Relaxed structures: V2CSb

Biaxial strain was applied to V2CSb in the (0001) plane. Positive strain is tensile. Indices refer to the conventional cell of the ordered crystal (P63/mmc). The atoms and the rest of the lattice relaxed, so that the only stress is the imposed one.

V2CSb (P63/mmc), relaxed in r2SCAN+D3(BJ)-ATM:
{"group": "P6_3/mmc", "cell": {"a": 3.165, "c": 12.341}, "sites": [["C", "2a", 0, 0, 0], ["Sb", "2c", "1/3", "2/3", 0.25], ["V", "4f", "1/3", "2/3", 0.5772]]}

V2CSb (P63/mmc), +1.5% biaxial strain in the (0001) plane, relaxed in r2SCAN:
{"group": "P6_3/mmc", "cell": {"a": 3.225, "c": 12.262}, "sites": [["C", "2a", 0, 0, 0], ["Sb", "2c", "1/3", "2/3", 0.25], ["V", "4f", "1/3", "2/3", 0.576]]}

V2CSb (P63/mmc), +1.5% biaxial strain in the (0001) plane, relaxed in PBEsol:
{"group": "P6_3/mmc", "cell": {"a": 3.189, "c": 12.202}, "sites": [["C", "2a", 0, 0, 0], ["Sb", "2c", "1/3", "2/3", 0.25], ["V", "4f", "1/3", "2/3", 0.5771]]}

V2CSb (P63/mmc), +1.5% biaxial strain in the (0001) plane, relaxed in r2SCAN+D3(BJ)-ATM:
{"group": "P6_3/mmc", "cell": {"a": 3.212, "c": 12.198}, "sites": [["C", "2a", 0, 0, 0], ["Sb", "2c", "1/3", "2/3", 0.25], ["V", "4f", "1/3", "2/3", 0.5768]]}

V2CSb (P63/mmc), +1.5% biaxial strain in the (0001) plane, relaxed in HSE06:
{"group": "P6_3/mmc", "cell": {"a": 3.211, "c": 12.143}, "sites": [["C", "2a", 0, 0, 0], ["Sb", "2c", "1/3", "2/3", 0.25], ["V", "4f", "1/3", "2/3", 0.5743]]}

V2CSb (P63/mmc), +3% biaxial strain in the (0001) plane, relaxed in r2SCAN:
{"group": "P6_3/mmc", "cell": {"a": 3.272, "c": 12.109}, "sites": [["C", "2a", 0, 0, 0], ["Sb", "2c", "1/3", "2/3", 0.25], ["V", "4f", "1/3", "2/3", 0.5759]]}

V2CSb (P63/mmc), +3% biaxial strain in the (0001) plane, relaxed in PBEsol:
{"group": "P6_3/mmc", "cell": {"a": 3.236, "c": 12.049}, "sites": [["C", "2a", 0, 0, 0], ["Sb", "2c", "1/3", "2/3", 0.25], ["V", "4f", "1/3", "2/3", 0.5768]]}

V2CSb (P63/mmc), +3% biaxial strain in the (0001) plane, relaxed in r2SCAN+D3(BJ)-ATM:
{"group": "P6_3/mmc", "cell": {"a": 3.259, "c": 12.042}, "sites": [["C", "2a", 0, 0, 0], ["Sb", "2c", "1/3", "2/3", 0.25], ["V", "4f", "1/3", "2/3", 0.5767]]}

V2CSb (P63/mmc), +3% biaxial strain in the (0001) plane, relaxed in HSE06:
{"group": "P6_3/mmc", "cell": {"a": 3.259, "c": 11.987}, "sites": [["C", "2a", 0, 0, 0], ["Sb", "2c", "1/3", "2/3", 0.25], ["V", "4f", "1/3", "2/3", 0.574]]}

V2CSb (P63/mmc), +4.5% biaxial strain in the (0001) plane, relaxed in r2SCAN:
{"group": "P6_3/mmc", "cell": {"a": 3.32, "c": 11.942}, "sites": [["C", "2a", 0, 0, 0], ["Sb", "2c", "1/3", "2/3", 0.25], ["V", "4f", "1/3", "2/3", 0.576]]}

V2CSb (P63/mmc), +4.5% biaxial strain in the (0001) plane, relaxed in PBEsol:
{"group": "P6_3/mmc", "cell": {"a": 3.284, "c": 11.884}, "sites": [["C", "2a", 0, 0, 0], ["Sb", "2c", "1/3", "2/3", 0.25], ["V", "4f", "1/3", "2/3", 0.5769]]}

V2CSb (P63/mmc), +4.5% biaxial strain in the (0001) plane, relaxed in r2SCAN+D3(BJ)-ATM:
{"group": "P6_3/mmc", "cell": {"a": 3.307, "c": 11.878}, "sites": [["C", "2a", 0, 0, 0], ["Sb", "2c", "1/3", "2/3", 0.25], ["V", "4f", "1/3", "2/3", 0.5768]]}

V2CSb (P63/mmc), +4.5% biaxial strain in the (0001) plane, relaxed in HSE06:
{"group": "P6_3/mmc", "cell": {"a": 3.306, "c": 11.842}, "sites": [["C", "2a", 0, 0, 0], ["Sb", "2c", "1/3", "2/3", 0.25], ["V", "4f", "1/3", "2/3", 0.5736]]}

V2CSb (P63/mmc), +4.5% biaxial strain in the (0001) plane, other dimensions held, relaxed in r2SCAN:
{"group": "P6_3/mmc", "cell": {"a": 3.32, "c": 12.399}, "sites": [["C", "2a", 0, 0, 0], ["Sb", "2c", "1/3", "2/3", 0.25], ["V", "4f", "1/3", "2/3", 0.5723]]}

V2CSb (P63/mmc), +4.5% biaxial strain in the (0001) plane, other dimensions held, relaxed in PBEsol:
{"group": "P6_3/mmc", "cell": {"a": 3.284, "c": 12.354}, "sites": [["C", "2a", 0, 0, 0], ["Sb", "2c", "1/3", "2/3", 0.25], ["V", "4f", "1/3", "2/3", 0.5739]]}

V2CSb (P63/mmc), +4.5% biaxial strain in the (0001) plane, other dimensions held, relaxed in r2SCAN+D3(BJ)-ATM:
{"group": "P6_3/mmc", "cell": {"a": 3.307, "c": 12.344}, "sites": [["C", "2a", 0, 0, 0], ["Sb", "2c", "1/3", "2/3", 0.25], ["V", "4f", "1/3", "2/3", 0.5732]]}

V2CSb (P63/mmc), +4.5% biaxial strain in the (0001) plane, other dimensions held, relaxed in HSE06:
{"group": "P6_3/mmc", "cell": {"a": 3.306, "c": 12.268}, "sites": [["C", "2a", 0, 0, 0], ["Sb", "2c", "1/3", "2/3", 0.25], ["V", "4f", "1/3", "2/3", 0.5703]]}
